Relaxed point defects in Cu2InAlSe2S2 (P1)

Each is one defect in a periodic cell, named by the atoms that it adds and removes. Nearby atoms may have rearranged, and its site needn't be the most stable one. Unless it was free, the lattice is the bulk crystal's, which may come from another functional.

One interstitial Al atom (Al7Cu12In6S12Se12, charge +3), loosely relaxed in r2SCAN:
49
Lattice="-2.8127 8.3197 -5.5398 -2.8129 -8.3323 -5.5359 -11.0978 -0.002 0.0012" pbc="T T T"
S -15.452 -1.381 -9.82
S -9.827 -1.321 -9.819
Se -6.866 1.622 -9.788
Se -12.384 1.697 -9.834
In -13.989 0.162 -8.645
Cu -10.846 -2.819 -8.511
In -8.422 0.142 -8.376
Cu -5.447 2.955 -8.389
Cu -5.457 -2.66 -8.317
Cu -10.951 2.962 -8.33
S -9.866 -3.926 -6.852
Se -6.942 -1.363 -6.9
S -9.785 1.625 -6.903
Se -12.442 4.199 -6.886
S -4.329 -3.909 -6.809
Se -12.489 -1.181 -6.805
S -4.26 1.412 -6.756
Se -6.784 4.135 -6.793
Al -11.132 -5.301 -5.569
Cu -8.387 -2.788 -5.559
Al -11.201 5.756 -5.562
Al -5.562 -5.343 -5.534
Cu -2.877 -2.765 -5.464
Al -5.849 0.176 -5.501
Al -10.9 0.262 -5.538
Cu -13.894 2.788 -5.53
Cu -8.368 2.759 -5.529
Al -5.564 5.794 -5.545
Al -2.825 0.161 -5.423
S -12.532 -4.083 -4.254
S -7.007 -4.1 -4.298
Se -9.688 4.405 -4.266
Se -9.583 -1.162 -4.206
S -12.424 1.452 -4.239
S -7.062 1.485 -4.171
Se -4.083 4.406 -4.247
Se -4.301 -1.169 -4.138
In -11.17 -2.614 -2.772
Cu -2.659 0.162 -2.822
In -5.61 2.961 -2.754
Cu -8.142 0.115 -2.728
In -11.057 3.066 -2.583
In -5.78 -2.941 -2.527
S -7.035 -1.224 -1.278
S -1.51 -1.176 -1.347
Se -9.594 1.426 -1.289
Se -4.05 1.475 -1.331
Cu -5.549 0.008 -0.053
Cu -0.038 -0.019 -0.053

One interstitial In atom (Al6Cu12In7S12Se12, charge +3), loosely relaxed in r2SCAN:
49
Lattice="-2.8127 8.3197 -5.5398 -2.8129 -8.3323 -5.5359 -11.0978 -0.002 0.0012" pbc="T T T"
Se -12.455 1.703 -9.781
S -15.204 -1.262 -9.697
S -9.844 -1.225 -9.726
Se -7.027 1.856 -9.57
Cu -5.439 -2.573 -8.355
Cu -10.849 2.85 -8.422
Cu -10.938 -2.562 -8.261
In -8.491 0.131 -8.162
Cu -5.371 3.064 -8.215
In -13.839 0.343 -8.109
Se -12.323 4.26 -6.88
S -9.815 -3.892 -6.809
S -4.289 -3.852 -6.83
Se -12.377 -1.275 -6.795
Se -6.806 -1.251 -6.827
S -9.846 1.674 -6.793
S -4.285 1.717 -6.779
Se -6.91 4.3 -6.832
Al -5.634 -5.168 -5.568
Al -10.983 5.843 -5.587
Cu -8.355 -8.263 -5.509
In -2.8 -8.033 -5.502
Al -11.102 -5.185 -5.481
Cu -8.333 -2.69 -5.549
Cu -2.819 -2.688 -5.534
Al -11.14 0.318 -5.503
Al -5.546 0.311 -5.503
Cu -8.375 2.842 -5.514
Cu -2.829 2.925 -5.475
Cu -13.764 5.596 -5.494
Al -5.714 5.781 -5.429
Se -9.595 -1.031 -4.25
S -6.998 1.528 -4.256
S -12.584 -4.028 -4.235
S -6.999 -3.99 -4.221
Se -4.044 -1.048 -4.216
S -12.569 1.531 -4.217
Se -9.582 4.512 -4.206
Se -4.245 4.436 -4.091
In -11.049 -2.629 -2.918
In -11.249 3.115 -2.865
In -5.577 -2.522 -2.786
Cu -8.09 0.169 -2.825
Cu -2.595 0.216 -2.761
In -5.687 2.814 -2.61
Se -9.502 1.671 -1.475
S -1.499 -1.256 -1.288
S -6.977 -1.071 -1.315
Se -3.99 1.473 -1.239

One interstitial In atom (Al6Cu12In7S12Se12, charge +1), loosely relaxed in r2SCAN:
49
Lattice="-2.8127 8.3197 -5.5398 -2.8129 -8.3323 -5.5359 -11.0978 -0.002 0.0012" pbc="T T T"
S -15.537 -1.332 -9.851
S -9.814 -1.407 -9.838
Se -12.558 1.522 -9.675
Se -7.039 1.572 -9.744
Cu -10.858 -2.858 -8.372
Cu -5.619 -2.586 -8.361
Cu -5.582 2.917 -8.379
Cu -11.06 2.846 -8.296
In -14.166 0.034 -8.214
In -8.633 0.133 -8.243
Se -11.764 -0.872 -7.227
S -4.718 -4.263 -7.001
Se -12.504 4.181 -6.85
Se -6.917 4.276 -6.903
Se -6.98 -1.28 -6.815
S -4.436 1.666 -6.843
S -9.737 1.823 -6.755
S -9.842 -4.044 -6.743
In -3.496 -2.106 -6.345
Cu -12.037 -2.854 -6.045
Cu -2.885 2.725 -5.553
Al -5.595 5.786 -5.623
Al -11.137 -5.46 -5.489
Cu -8.41 -2.753 -5.501
Al -10.964 0.425 -5.46
Al -5.783 0.373 -5.527
Al -11.291 5.767 -5.528
Cu -8.507 8.205 -5.466
Al -5.802 -5.481 -5.445
Cu -8.349 2.995 -5.433
S -12.542 -4.111 -4.288
S -12.601 1.423 -4.261
Se -4.164 4.399 -4.294
S -7.126 -4.132 -4.212
Se -9.636 -1.101 -4.175
S -7.138 1.556 -4.164
Se -4.368 -0.966 -4.081
Se -9.799 4.478 -4.133
In -11.172 -2.612 -2.751
In -5.598 2.917 -2.774
In -5.793 -2.666 -2.718
Cu -8.213 0.184 -2.703
Cu -2.696 0.223 -2.749
In -11.245 2.859 -2.742
S -1.546 -1.169 -1.386
S -7.166 -1.219 -1.254
Se -9.702 1.436 -1.268
Se -4.248 1.336 -1.242
Cu -0.154 0.004 -0.034

One interstitial In atom (Al6Cu12In7S12Se12, charge +2, atomic moments summing to 0.7 μB), loosely relaxed in r2SCAN:
49
Lattice="-2.8127 8.3197 -5.5398 -2.8129 -8.3323 -5.5359 -11.0978 -0.002 0.0012" pbc="T T T"
S -9.831 -1.379 -9.786
S -15.5 -1.339 -9.826
Se -6.992 1.594 -9.759
Se -12.492 1.576 -9.726
In -14.234 0.24 -8.379
Cu -10.935 -2.779 -8.339
Cu -5.524 -2.569 -8.281
In -8.522 0.129 -8.285
Cu -11.031 2.884 -8.281
Cu -5.578 2.93 -8.342
Se -12.084 -0.907 -7.196
S -4.653 -4.307 -7.004
Se -6.928 4.268 -6.871
S -9.87 -3.994 -6.765
Se -6.953 -1.292 -6.787
S -9.778 1.705 -6.802
S -4.42 1.674 -6.811
Se -12.49 4.184 -6.84
In -3.55 -2.129 -6.323
Cu -12.119 -2.905 -6.04
Al -5.617 5.785 -5.574
Al -11.125 -5.439 -5.518
Cu -8.418 -2.76 -5.499
Al -11.043 0.38 -5.479
Al -5.776 0.373 -5.507
Cu -2.889 2.775 -5.523
Cu -8.39 2.915 -5.486
Al -11.244 5.755 -5.538
Cu -8.492 8.197 -5.481
Al -5.791 -5.487 -5.449
S -12.533 -4.141 -4.261
S -12.611 1.434 -4.258
S -7.104 -4.122 -4.226
Se -9.678 -1.115 -4.21
S -7.138 1.55 -4.165
Se -9.763 4.445 -4.165
Se -4.142 4.442 -4.241
Se -4.306 -0.962 -4.097
In -11.183 2.821 -2.769
In -5.617 2.939 -2.77
In -5.761 -2.678 -2.724
In -11.175 -2.62 -2.734
Cu -8.224 0.157 -2.738
Cu -2.669 0.223 -2.719
S -1.552 -1.185 -1.353
S -7.145 -1.217 -1.281
Se -4.246 1.344 -1.26
Se -9.673 1.407 -1.262
Cu -0.136 -0.014 -0.025

S in place of one Cu atom (Al6Cu11In6S13Se12, charge +1), loosely relaxed in r2SCAN:
48
Lattice="-2.8127 8.3197 -5.5398 -2.8129 -8.3323 -5.5359 -11.0978 -0.002 0.0012" pbc="T T T"
S -9.867 -1.314 -9.765
Se -12.45 1.621 -9.794
Se -6.982 1.735 -9.825
S -15.107 -1.558 -9.562
In -8.435 0.22 -8.391
Cu -5.518 2.949 -8.357
Cu -5.509 -2.664 -8.257
Cu -10.995 -2.634 -8.314
Cu -10.991 2.901 -8.331
In -13.881 0.291 -8.151
Se -6.926 -1.272 -6.887
S -9.867 1.58 -6.856
S -4.367 1.644 -6.857
S -9.864 -3.933 -6.825
S -4.322 -3.95 -6.826
Se -12.417 -1.328 -6.813
Se -12.453 4.182 -6.847
Se -6.941 4.203 -6.849
Al -5.603 0.227 -5.572
Cu -8.375 2.726 -5.57
Al -11.038 5.636 -5.596
S -13.29 7.725 -5.581
Al -11.119 -5.264 -5.484
Al -5.672 -5.271 -5.511
Cu -13.912 -2.804 -5.548
Cu -8.423 -2.693 -5.545
Al -11.131 0.239 -5.519
Cu -2.879 2.771 -5.536
Al -5.696 5.765 -5.535
S -7.09 -4.037 -4.252
Se -4.124 -1.148 -4.279
S -12.585 1.465 -4.255
S -6.975 1.471 -4.271
Se -4.137 4.455 -4.253
S -12.547 -4.078 -4.214
Se -9.663 -1.1 -4.182
Se -9.594 4.31 -4.194
In -5.628 -2.637 -2.798
Cu -8.096 0.181 -2.815
Cu -2.716 0.176 -2.836
In -5.638 2.958 -2.766
In -11.181 -2.596 -2.707
In -11.229 2.9 -2.734
S -1.721 -1.245 -1.414
Se -9.477 1.515 -1.375
S -7.039 -1.217 -1.314
Se -4.109 1.492 -1.315
Cu -5.565 -0.019 -0.045

S in place of one Al atom (Al5Cu12In6S13Se12, charge +1), loosely relaxed in r2SCAN:
48
Lattice="-2.8127 8.3197 -5.5398 -2.8129 -8.3323 -5.5359 -11.0978 -0.002 0.0012" pbc="T T T"
Cu -5.675 -0.024 -11.061
S -15.365 -1.347 -9.799
S -9.819 -1.345 -9.783
Se -12.448 1.626 -9.79
Se -6.908 1.616 -9.742
Cu -10.98 -2.638 -8.306
Cu -5.471 -2.618 -8.321
In -13.959 0.119 -8.342
In -8.417 0.087 -8.289
Cu -10.963 2.879 -8.342
Cu -5.404 2.928 -8.317
S -4.315 -4.001 -6.859
Se -6.903 -1.446 -6.852
Se -12.428 -1.332 -6.857
S -9.846 1.558 -6.851
S -4.177 1.709 -6.915
Se -12.399 4.222 -6.881
S -9.86 -3.953 -6.826
Se -6.895 4.199 -6.847
Cu -13.92 -2.817 -5.563
Cu -13.856 2.79 -5.554
Al -11.135 5.772 -5.565
Al -5.582 -5.355 -5.533
Al -11.134 -5.333 -5.537
Cu -8.372 -2.796 -5.534
Al -11.146 0.219 -5.547
S -5.676 0.534 -5.509
Cu -8.428 2.786 -5.526
Al -5.612 5.755 -5.543
Cu -8.36 8.298 -5.548
S -12.55 -4.098 -4.254
S -6.981 -4.117 -4.239
Se -3.999 -1.205 -4.249
Se -9.661 -1.146 -4.229
S -12.554 1.42 -4.229
Se -9.669 4.433 -4.219
Se -4.102 4.4 -4.237
S -7.194 1.543 -4.113
In -11.174 -2.636 -2.761
In -5.59 -2.625 -2.791
Cu -2.674 0.059 -2.777
In -11.176 2.908 -2.788
Cu -8.241 0.144 -2.712
In -5.611 2.943 -2.726
S -7.021 -1.191 -1.315
S -1.491 -1.206 -1.288
Se -4.065 1.434 -1.312
Se -9.647 1.463 -1.282

S in place of one In atom (Al6Cu12In5S13Se12, charge +1), loosely relaxed in r2SCAN:
48
Lattice="-2.8127 8.3197 -5.5398 -2.8129 -8.3323 -5.5359 -11.0978 -0.002 0.0012" pbc="T T T"
S -15.409 -1.404 -9.887
S -9.806 -1.334 -9.774
Se -12.456 1.558 -9.824
Se -6.896 1.613 -9.787
Cu -5.359 -2.626 -8.395
Cu -11.079 2.841 -8.445
Cu -11.076 -2.598 -8.293
In -8.427 0.153 -8.302
Cu -5.411 2.877 -8.295
S -14.04 0.476 -7.884
Se -12.473 -1.279 -6.859
Se -6.867 -1.343 -6.878
S -9.881 1.588 -6.875
Se -12.416 4.176 -6.902
S -4.298 -3.976 -6.846
S -9.9 -3.921 -6.843
Se -6.858 4.193 -6.84
S -4.299 1.64 -6.747
Cu -13.848 -2.778 -5.603
Cu -8.391 2.73 -5.559
Al -11.166 5.761 -5.561
Al -11.131 -5.354 -5.543
Al -5.579 -5.327 -5.534
Cu -8.366 -2.802 -5.549
Al -11.144 0.229 -5.538
Al -5.621 0.158 -5.503
Cu -2.81 2.825 -5.519
Al -5.59 5.772 -5.539
Cu -13.905 8.221 -5.544
S -7.015 1.438 -4.25
Se -9.647 4.405 -4.266
S -12.549 -4.122 -4.246
S -6.996 -4.106 -4.245
Se -4.08 -1.161 -4.236
Se -9.646 -1.144 -4.248
S -12.553 1.449 -4.231
Se -4.097 4.405 -4.211
In -5.601 -2.651 -2.772
In -11.164 -2.633 -2.78
Cu -8.171 0.137 -2.766
Cu -2.647 0.155 -2.775
In -11.145 2.931 -2.776
In -5.669 2.941 -2.76
S -7.03 -1.215 -1.329
S -1.516 -1.197 -1.333
Se -9.624 1.448 -1.317
Se -4.101 1.466 -1.304
Cu -5.556 0 -0.026

Se in place of one Cu atom (Al6Cu11In6S12Se13, charge +1), loosely relaxed in r2SCAN:
48
Lattice="-2.8127 8.3197 -5.5398 -2.8129 -8.3323 -5.5359 -11.0978 -0.002 0.0012" pbc="T T T"
S -9.832 -1.306 -9.776
Se -12.418 1.648 -9.774
Se -6.916 1.746 -9.781
S -15.12 -1.52 -9.583
In -8.405 0.205 -8.381
Cu -10.954 -2.61 -8.285
In -13.912 0.232 -8.257
Cu -10.962 2.938 -8.311
Cu -5.449 2.991 -8.333
Cu -5.442 -2.691 -8.229
Se -6.894 -1.285 -6.9
S -9.855 1.578 -6.858
S -4.271 -3.961 -6.801
S -9.812 -3.912 -6.819
Se -12.406 -1.306 -6.822
S -4.312 1.639 -6.85
Se -6.984 4.131 -6.848
Se -12.394 4.197 -6.813
Se -2.993 7.431 -5.715
Al -5.614 0.255 -5.592
Al -11.082 -5.27 -5.514
Al -5.608 -5.276 -5.528
Cu -13.86 -2.79 -5.526
Cu -8.368 -2.673 -5.536
Al -11.135 0.247 -5.526
Cu -8.389 2.682 -5.52
Cu -2.845 2.797 -5.524
Al -11.011 5.7 -5.531
Al -5.717 5.707 -5.536
S -7.032 -4.056 -4.257
Se -4.139 -1.14 -4.324
S -12.482 -4.062 -4.215
Se -9.628 -1.063 -4.197
S -6.979 1.446 -4.216
S -12.527 1.514 -4.242
Se -9.552 4.35 -4.184
Se -4.121 4.449 -4.245
Cu -2.806 0.294 -2.939
In -5.613 -2.625 -2.791
In -5.62 2.957 -2.76
In -11.078 -2.584 -2.718
Cu -8.179 0.239 -2.717
In -11.131 2.921 -2.704
S -1.976 -1.39 -1.675
S -7.022 -1.197 -1.315
Se -4.085 1.491 -1.29
Se -9.544 1.514 -1.25
Cu -5.569 -0.011 -0.015

Se in place of one Al atom (Al5Cu12In6S12Se13, charge +1), relaxed in r2SCAN:
48
Lattice="-2.8127 8.3197 -5.5398 -2.8129 -8.3323 -5.5359 -11.0978 -0.002 0.0012" pbc="T T T"
Cu -5.679 -0.035 -11.045
S -9.826 -1.35 -9.79
S -15.37 -1.346 -9.784
Se -12.418 1.639 -9.822
Se -6.918 1.622 -9.742
In -13.913 0.118 -8.383
Cu -5.465 -2.662 -8.339
Cu -10.987 -2.631 -8.305
In -8.455 0.117 -8.313
Cu -10.963 2.892 -8.339
Cu -5.41 2.931 -8.337
S -4.103 1.731 -6.991
S -4.315 -3.988 -6.854
Se -6.939 -1.468 -6.892
Se -12.429 -1.326 -6.852
Se -12.393 4.231 -6.881
S -9.869 -3.948 -6.824
S -9.851 1.571 -6.845
Se -6.886 4.19 -6.844
Cu -13.92 -2.815 -5.566
Cu -13.847 2.793 -5.559
Al -11.145 5.777 -5.552
Al -11.137 -5.328 -5.536
Al -5.585 -5.347 -5.539
Cu -8.396 -2.8 -5.516
Al -11.144 0.223 -5.544
Se -5.635 0.392 -5.538
Cu -8.429 2.792 -5.518
Al -5.607 5.753 -5.542
S -12.546 -4.087 -4.255
S -6.984 -4.109 -4.246
Se -3.985 -1.224 -4.203
Se -9.661 -1.133 -4.222
S -12.544 1.436 -4.231
Se -9.671 4.441 -4.216
Se -4.111 4.381 -4.245
S -7.249 1.562 -4.051
In -5.62 -2.652 -2.754
In -11.169 -2.633 -2.763
Cu -2.617 0.096 -2.771
In -11.166 2.917 -2.774
Cu -8.265 0.141 -2.676
In -5.631 2.943 -2.725
S -7.032 -1.191 -1.304
S -1.491 -1.209 -1.288
Se -4.057 1.446 -1.327
Se -9.671 1.464 -1.248
Cu -5.534 -0.022 -0.029

Se in place of one In atom (Al6Cu12In5S12Se13, charge +1), loosely relaxed in r2SCAN:
48
Lattice="-2.8127 8.3197 -5.5398 -2.8129 -8.3323 -5.5359 -11.0978 -0.002 0.0012" pbc="T T T"
S -15.39 -1.402 -9.843
S -9.803 -1.346 -9.767
Se -12.433 1.588 -9.776
Se -6.908 1.629 -9.78
Cu -11.011 2.891 -8.353
Cu -10.995 -2.642 -8.286
Cu -5.415 -2.626 -8.343
In -8.419 0.143 -8.305
Se -14.049 0.251 -8.266
Cu -5.444 2.911 -8.292
Se -12.429 -1.33 -6.885
Se -6.867 -1.329 -6.853
S -9.857 1.581 -6.857
Se -12.434 4.212 -6.87
S -9.854 -3.972 -6.813
S -4.311 -3.979 -6.843
S -4.331 1.686 -6.762
Se -6.891 4.223 -6.849
Cu -13.885 -2.777 -5.587
Al -11.119 5.743 -5.57
Cu -8.37 8.291 -5.552
Al -11.171 -5.333 -5.547
Al -5.598 -5.336 -5.541
Cu -8.359 -2.785 -5.536
Al -11.143 0.244 -5.542
Al -5.601 0.217 -5.524
Cu -8.38 2.746 -5.549
Cu -2.82 2.796 -5.521
Al -5.593 5.769 -5.547
Cu -2.82 8.261 -5.52
Se -9.664 -1.139 -4.256
S -12.557 -4.097 -4.241
S -7.008 -4.111 -4.24
Se -4.087 -1.139 -4.247
S -12.559 1.444 -4.233
S -7.018 1.444 -4.243
Se -9.642 4.395 -4.238
Se -4.106 4.417 -4.221
In -11.168 -2.615 -2.768
In -5.608 -2.63 -2.789
Cu -8.191 0.141 -2.777
Cu -2.64 0.146 -2.767
In -11.166 2.923 -2.769
In -5.641 2.923 -2.777
S -7.038 -1.201 -1.328
S -1.5 -1.185 -1.305
Se -9.628 1.44 -1.305
Se -4.103 1.453 -1.3

Cu in place of one S atom (Al6Cu13In6S11Se12, charge +1), relaxed in r2SCAN:
48
Lattice="-2.8127 8.3197 -5.5398 -2.8129 -8.3323 -5.5359 -11.0978 -0.002 0.0012" pbc="T T T"
Cu -11.216 -0.031 -11.014
S -9.796 -1.387 -9.787
Se -6.917 1.568 -9.831
S -15.312 -1.274 -9.692
Se -12.533 1.573 -9.702
Cu -5.635 3.145 -8.615
Cu -10.981 2.859 -8.39
Cu -5.392 -2.668 -8.343
Cu -11.04 -2.617 -8.297
In -8.439 0.112 -8.31
In -14.291 0.478 -8.014
S -9.855 -3.964 -6.87
S -4.287 -4.016 -6.865
Se -6.863 -1.372 -6.88
Se -12.531 -1.241 -6.929
S -9.862 1.556 -6.868
Se -12.341 4.269 -6.882
Se -6.834 4.118 -6.825
Cu -4.584 2.181 -6.578
Al -11.086 -5.372 -5.561
Al -5.597 -5.362 -5.584
Cu -13.887 -2.784 -5.605
Cu -8.363 -2.826 -5.566
Al -11.151 0.167 -5.589
Al -5.56 5.76 -5.568
Al -5.584 0.16 -5.547
Cu -8.428 2.694 -5.512
Al -11.118 5.832 -5.464
Cu -13.867 8.222 -5.542
Cu -13.603 2.94 -5.378
S -12.477 -4.059 -4.309
S -6.999 -4.142 -4.27
Se -9.615 -1.15 -4.279
S -7.005 1.403 -4.26
Se -4.098 4.325 -4.284
Se -4.084 -1.189 -4.244
S -12.525 1.368 -4.21
Se -9.634 4.389 -4.236
In -5.62 -2.692 -2.787
In -11.117 -2.607 -2.786
Cu -8.137 0.092 -2.761
Cu -2.669 0.097 -2.755
In -11.122 2.882 -2.768
In -5.647 2.875 -2.759
S -6.987 -1.223 -1.298
S -1.468 -1.209 -1.319
Se -9.584 1.41 -1.315
Se -4.109 1.41 -1.301

Cu in place of one S atom (Al6Cu13In6S11Se12, charge -1), loosely relaxed in r2SCAN:
48
Lattice="-2.8127 8.3197 -5.5398 -2.8129 -8.3323 -5.5359 -11.0978 -0.002 0.0012" pbc="T T T"
Se -12.443 1.627 -9.868
S -9.798 -1.392 -9.795
Se -6.97 1.579 -9.804
S -15.32 -1.27 -9.7
Cu -5.306 2.858 -8.635
Cu -10.966 2.86 -8.405
Cu -11.131 -2.533 -8.274
In -8.428 0.079 -8.27
Cu -5.395 -2.553 -8.235
In -14.467 0.854 -8.213
Se -12.651 -1.064 -7.029
S -9.86 -3.906 -6.926
S -9.867 1.564 -6.858
Se -12.37 4.256 -6.891
S -4.281 -3.979 -6.84
Se -6.663 3.915 -6.768
Se -6.843 -1.254 -6.744
Cu -4.686 2.209 -6.385
Cu -13.915 -2.617 -5.654
Al -11.062 -5.313 -5.609
Al -5.607 -5.329 -5.577
Cu -8.37 -2.796 -5.58
Al -11.214 0.18 -5.624
Cu -8.423 2.663 -5.455
Al -5.558 5.701 -5.532
Al -11.162 5.829 -5.463
Cu -2.866 8.181 -5.498
Al -5.653 0.397 -5.297
Cu -13.626 3.009 -5.305
S -12.524 -4.004 -4.423
S -6.981 -4.103 -4.269
Se -9.71 -1.168 -4.28
Se -4.153 -1.186 -4.167
S -12.53 1.398 -4.203
Se -9.665 4.396 -4.23
Se -4.058 4.442 -4.147
S -7.264 1.352 -3.964
In -11.193 -2.666 -2.803
Cu -2.656 0.089 -2.78
In -5.676 2.874 -2.827
In -5.5 -2.806 -2.69
In -11.135 2.887 -2.741
Cu -8.335 -0.067 -2.583
Se -4.07 1.46 -1.355
S -6.974 -1.292 -1.267
S -1.512 -1.249 -1.318
Se -9.674 1.428 -1.211
Cu -5.516 -0.025 -0.019

Cu in place of one S atom (Al6Cu13In6S11Se12, charge -3), loosely relaxed in r2SCAN:
48
Lattice="-2.8127 8.3197 -5.5398 -2.8129 -8.3323 -5.5359 -11.0978 -0.002 0.0012" pbc="T T T"
Cu -5.671 -0.078 -11.003
S -9.757 -1.365 -9.853
Se -12.475 1.677 -9.801
Se -6.967 1.66 -9.792
S -15.356 -1.224 -9.634
Cu -5.136 2.804 -8.574
Cu -11.12 -2.539 -8.357
Cu -10.925 2.95 -8.419
In -8.384 0.098 -8.29
Cu -5.368 -2.446 -8.082
In -14.469 0.806 -8.135
S -9.846 -4.014 -7.108
Se -12.637 -1.123 -7.018
S -9.879 1.566 -6.893
Se -12.36 4.316 -6.874
S -4.28 -3.974 -6.819
Se -6.842 -1.194 -6.7
Se -6.295 3.786 -6.665
Cu -4.6 2.094 -6.246
Cu -8.47 -2.807 -5.759
Al -11.019 -5.308 -5.671
Al -11.222 0.174 -5.651
Al -5.669 -5.332 -5.636
Cu -2.881 -2.602 -5.57
Cu -8.365 2.711 -5.57
Cu -8.352 -8.297 -5.532
Al -5.447 5.701 -5.532
Al -11.186 5.975 -5.472
Cu -13.57 3.083 -5.207
Al -5.471 0.255 -5.124
S -7.105 -4.12 -4.507
S -12.491 -4.035 -4.467
Se -9.747 -1.206 -4.334
Se -9.685 4.431 -4.325
S -12.535 1.366 -4.211
S -7.294 1.317 -4.08
Se -3.937 4.591 -4.037
Se -4.276 -1.458 -3.943
In -5.55 2.771 -3.104
Cu -2.693 -0.015 -2.869
In -11.216 -2.695 -2.818
In -11.167 2.966 -2.796
Cu -8.496 0.069 -2.687
In -5.915 -3.205 -2.224
Se -4.056 1.411 -1.432
S -1.447 -1.21 -1.322
S -7.187 -0.99 -1.201
Se -9.743 1.513 -1.238

Cu in place of one Se atom (Al6Cu13In6S12Se11, charge +1), relaxed in r2SCAN:
48
Lattice="-2.8127 8.3197 -5.5398 -2.8129 -8.3323 -5.5359 -11.0978 -0.002 0.0012" pbc="T T T"
Cu -16.702 -0.028 -11.054
Se -6.924 1.65 -9.774
S -9.79 -1.424 -9.687
S -15.247 -1.226 -9.738
In -13.585 0.501 -8.705
Cu -5.378 -2.553 -8.351
In -8.412 0.155 -8.296
Cu -5.4 2.934 -8.329
Cu -11.057 -2.668 -8.216
Cu -10.871 3.058 -8.167
S -4.179 1.558 -6.993
S -4.35 -3.983 -6.857
Se -6.857 -1.31 -6.865
Se -12.509 -1.231 -6.941
Se -6.881 4.218 -6.869
S -9.841 -3.973 -6.806
S -9.889 1.558 -6.834
Se -12.484 4.233 -6.823
Al -5.489 0.256 -5.655
Cu -13.934 -2.759 -5.609
Cu -8.387 -2.702 -5.573
Cu -8.38 2.754 -5.562
Cu -8.304 7.999 -5.57
Al -11.149 -5.327 -5.513
Al -5.609 -5.333 -5.524
Al -11.221 0.207 -5.532
Cu -2.874 2.698 -5.534
Al -5.574 5.742 -5.543
Al -11.169 5.779 -5.509
Cu -9.054 -6.437 -4.656
S -12.552 -4.054 -4.269
S -7.086 -4.107 -4.269
S -6.951 1.439 -4.323
Se -4.112 -1.151 -4.249
Se -9.67 -1.099 -4.238
S -12.607 1.431 -4.181
Se -9.653 4.392 -4.236
Se -4.053 4.423 -4.227
In -11.188 -2.579 -2.764
In -5.636 -2.633 -2.779
Cu -8.148 0.202 -2.821
In -11.176 2.916 -2.759
In -5.661 2.962 -2.839
Cu -2.71 0.104 -2.736
S -7.091 -1.191 -1.328
S -1.509 -1.158 -1.264
Se -9.593 1.454 -1.302
Se -4.286 1.476 -1.153

Cu in place of one Se atom (Al6Cu13In6S12Se11, charge -1), loosely relaxed in r2SCAN:
48
Lattice="-2.8127 8.3197 -5.5398 -2.8129 -8.3323 -5.5359 -11.0978 -0.002 0.0012" pbc="T T T"
Cu -16.681 0.006 -11.039
Cu -11.337 -0.219 -10.919
S -9.753 -1.366 -9.777
S -15.278 -1.255 -9.714
Se -6.97 1.663 -9.743
In -13.231 0.295 -8.876
Cu -11.19 -2.463 -8.398
Cu -5.391 -2.584 -8.323
In -8.411 0.106 -8.273
Cu -5.368 2.886 -8.258
Cu -10.829 3.005 -7.99
S -9.95 -3.778 -7.047
S -4.136 1.448 -7.021
S -4.421 -4.03 -6.805
Se -12.551 -1.309 -6.786
Se -6.854 -1.331 -6.808
Se -12.524 4.197 -6.8
Se -6.872 4.197 -6.844
S -9.839 1.486 -6.73
Cu -8.507 -2.714 -5.621
Al -5.452 0.264 -5.625
Al -5.721 -5.414 -5.531
Al -10.931 -5.198 -5.499
Cu -2.941 -2.837 -5.49
Al -11.231 0.141 -5.475
Cu -2.927 2.624 -5.524
Cu -8.341 2.754 -5.49
Al -5.562 5.724 -5.548
Al -11.234 5.769 -5.512
Cu -8.994 -6.198 -4.611
S -7.38 -4.331 -4.362
S -12.574 -4.094 -4.259
S -6.938 1.413 -4.266
Se -4.169 -1.172 -4.167
Se -9.664 -1.123 -4.162
S -12.6 1.419 -4.159
Se -9.724 4.382 -4.242
Se -4.063 4.388 -4.217
In -5.767 -2.792 -2.839
In -11.227 -2.65 -2.778
In -5.7 2.987 -2.77
Cu -2.714 0.098 -2.704
Cu -8.157 0.199 -2.732
In -11.177 2.888 -2.688
S -7.089 -1.252 -1.294
S -1.472 -1.175 -1.252
Se -4.314 1.382 -1.212
Se -9.547 1.527 -1.234

Cu in place of one Se atom (Al6Cu13In6S12Se11, charge -3), loosely relaxed in r2SCAN:
48
Lattice="-2.8127 8.3197 -5.5398 -2.8129 -8.3323 -5.5359 -11.0978 -0.002 0.0012" pbc="T T T"
Cu -16.667 -0.02 -10.978
S -9.731 -1.286 -9.784
Se -6.972 1.666 -9.72
S -15.219 -1.139 -9.592
Cu -11.121 -2.448 -8.415
In -13.351 0.731 -8.421
Cu -5.45 3.002 -8.275
Cu -5.321 -2.513 -8.243
In -8.382 0.123 -8.21
Cu -11.258 2.55 -8.017
S -9.989 -3.833 -7.057
S -4.283 1.592 -6.909
Se -12.502 -1.325 -6.817
Se -12.452 4.265 -6.751
Se -6.843 4.311 -6.785
S -4.432 -4.008 -6.708
Se -6.864 -1.343 -6.718
S -9.769 1.523 -6.674
Al -11.043 -5.419 -5.69
Cu -8.468 -2.879 -5.569
Al -5.793 -5.407 -5.457
Cu -2.871 -2.815 -5.497
Al -11.163 0.132 -5.514
Al -5.44 0.249 -5.521
Cu -8.281 2.837 -5.476
Cu -2.928 2.773 -5.509
Al -5.516 5.726 -5.496
Al -11.199 5.93 -5.46
Cu -9.234 -6.43 -4.714
S -7.712 -4.77 -4.456
S -12.52 -4.167 -4.307
S -12.55 1.454 -4.284
Se -9.655 -1.194 -4.188
Se -4.012 -1.086 -4.212
S -6.935 1.436 -4.218
Se -9.727 4.449 -4.247
Se -4.04 4.446 -4.094
In -5.894 -2.848 -3.07
In -11.198 -2.727 -2.79
Cu -2.476 0.069 -2.781
Cu -8.205 0.19 -2.762
In -11.284 2.985 -2.764
In -5.656 2.934 -2.677
Se -4.021 1.343 -1.418
Se -9.745 1.484 -1.388
S -7.102 -1.13 -1.262
S -1.391 -1.224 -1.242
Cu -5.415 -0.214 -0.198
